Relaxed crystal structures

NaLaTc2O6 (Pmn21), relaxed in HSE06:
{"group": "Pmn2_1", "cell": {"a": 7.791, "b": 5.529, "c": 5.492}, "sites": [["La", "2a", 0, 0.7832, 0.995], ["Na", "2a", 0, 0.2801, 0.5075], ["Tc", "4b", 0.2494, 0.2523, 0.0021], ["O", "2a", 0, 0.236, 0.0743], ["O", "2a", 0, 0.7349, 0.4289], ["O", "4b", 0.2124, 0.0339, 0.7173], ["O", "4b", 0.2121, 0.5366, 0.7891]]}

LaTcO2N (Pnma), relaxed in HSE06:
{"group": "Pbnm", "cell": {"a": 5.545, "b": 5.575, "c": 8.023}, "sites": [["La", "4c", 1.0021, 0.0278, 0.25], ["Tc", "4b", 0, 0.5, 0], ["N", "4c", 0.0388, 0.4929, 0.25], ["O", "8d", 0.6916, 0.3079, 0.0219]]}

KLaTc2O6 (Pmn21), relaxed in HSE06:
{"group": "Pmn2_1", "cell": {"a": 7.86, "b": 5.577, "c": 5.58}, "sites": [["La", "2a", 0, 0.7731, 0.998], ["K", "2a", 0, 0.2591, 0.5065], ["Tc", "4b", 0.2496, 0.252, 0.0061], ["O", "2a", 0, 0.2386, 0.0471], ["O", "2a", 0, 0.7466, 0.437], ["O", "4b", 0.2243, 0.0093, 0.7469], ["O", "4b", 0.2171, 0.5259, 0.7823]]}

KLaTc2O6 (Cmmm), relaxed in HSE06:
{"group": "Cmmm", "cell": {"a": 7.896, "b": 7.955, "c": 7.838}, "sites": [["K", "4i", 0, 0.2466, 0], ["La", "4j", 0, 0.2441, 0.5], ["Tc", "8o", 0.2497, 0, 0.2451], ["O", "4g", 0.2695, 0, 0], ["O", "4h", 0.2165, 0, 0.5], ["O", "4k", 0, 0, 0.2449], ["O", "4l", 0, 0.5, 0.2963], ["O", "8m", 0.25, 0.25, 0.2744]]}

KLaRe2O6 (Cmmm), relaxed in HSE06:
{"group": "Cmmm", "cell": {"a": 7.935, "b": 7.996, "c": 7.871}, "sites": [["K", "4i", 0, 0.2467, 0], ["La", "4j", 0, 0.2439, 0.5], ["Re", "8o", 0.2496, 0, 0.2456], ["O", "4g", 0.2703, 0, 0], ["O", "4h", 0.2144, 0, 0.5], ["O", "4k", 0, 0, 0.2432], ["O", "4l", 0, 0.5, 0.298], ["O", "8m", 0.25, 0.25, 0.2748]]}

KLaReTcO6 (C2/m), relaxed in HSE06:
{"group": "C2/m", "cell": {"a": 7.916, "b": 7.977, "c": 7.849, "beta": 89.99}, "sites": [["K", "4g", 0, 0.2467, 0], ["La", "4h", 0, 0.2439, 0.5], ["Tc", "4i", 0.2494, 0, 0.2451], ["Re", "4i", 0.7501, 0, 0.2453], ["O", "4i", 0.2695, 0, 0.0008], ["O", "4i", 0.2158, 0, 0.5004], ["O", "4i", -0.0001, 0, 0.2443], ["O", "4i", 0.5001, 0, 0.2969], ["O", "8j", 0.2499, 0.2502, 0.2746]]}

NaLaRe2O6 (Pmc21), relaxed in HSE06:
{"group": "Pmc2_1", "cell": {"a": 7.835, "b": 5.552, "c": 5.564}, "sites": [["La", "2a", 0, 0.7458, 0.035], ["Na", "2b", 0.5, 0.7568, 0.9842], ["Re", "4c", 0.2597, 0.7519, 0.5042], ["O", "2a", 0, 0.8194, 0.4919], ["O", "2b", 0.5, 0.679, 0.519], ["O", "4c", 0.2028, 0.4719, 0.2818], ["O", "4c", 0.2773, 0.0376, 0.7171]]}

RbLaReTcO6 (C2/m), relaxed in HSE06:
{"group": "C2/m", "cell": {"a": 7.986, "b": 7.999, "c": 7.878, "beta": 89.99}, "sites": [["Rb", "4g", 0, 0.2486, 0], ["La", "4h", 0, 0.2448, 0.5], ["Tc", "4i", 0.2499, 0, 0.2468], ["Re", "4i", 0.7498, 0, 0.2469], ["O", "4i", 0.257, 0, 0.0008], ["O", "4i", 0.2331, 0, 0.5003], ["O", "4i", -0.0003, 0, 0.2654], ["O", "4i", 0.5002, 0, 0.2875], ["O", "8j", 0.2499, 0.2503, 0.2773]]}

BaLaMoReO6 (C2/m), relaxed in HSE06:
{"group": "C2/m", "cell": {"a": 8.038, "b": 8.14, "c": 8.031, "beta": 89.96}, "sites": [["Ba", "4g", 0, 0.247, 0], ["La", "4h", 0, 0.2446, 0.5], ["Mo", "4i", 0.2504, 0, 0.2514], ["Re", "4i", 0.7515, 0, 0.2545], ["O", "4i", 0.2809, 0, -0.007], ["O", "4i", 0.1953, 0, 0.5017], ["O", "4i", -0.0032, 0, 0.2258], ["O", "4i", 0.505, 0, 0.3093], ["O", "8j", 0.2506, 0.2539, 0.2734]]}

KLaReTcO6 (P21/m), relaxed in HSE06:
{"group": "P2_1/m", "cell": {"a": 5.628, "b": 5.607, "c": 7.854, "beta": 90.01}, "sites": [["K", "2e", 0.2445, 0.25, 0.5], ["La", "2e", 0.2433, 0.25, 0], ["Re", "2e", 0.75, 0.25, 0.2547], ["Tc", "2e", 0.7506, 0.25, 0.7452], ["O", "2e", 0.7255, 0.25, 0.5009], ["O", "2e", 0.7908, 0.25, 0.0004], ["O", "4f", 0.0002, 0.5001, 0.7561], ["O", "4f", 0.5, 0.0003, 0.2105]]}

KLaReTcO6 (P-6m2), relaxed in HSE06:
{"group": "P-6m2", "cell": {"a": 5.638, "c": 9.27}, "sites": [["K", "1c", "1/3", "2/3", 0], ["K", "1f", "2/3", "1/3", 0.5], ["La", "2g", 0, 0, 0.2114], ["Re", "2h", "1/3", "2/3", 0.3682], ["Tc", "2i", "2/3", "1/3", 0.1317], ["O", "6n", 0.4991, 0.5009, 0.2432], ["O", "3k", 0.1728, 0.8272, 0.5], ["O", "3j", 0.8363, 0.1637, 0]]}
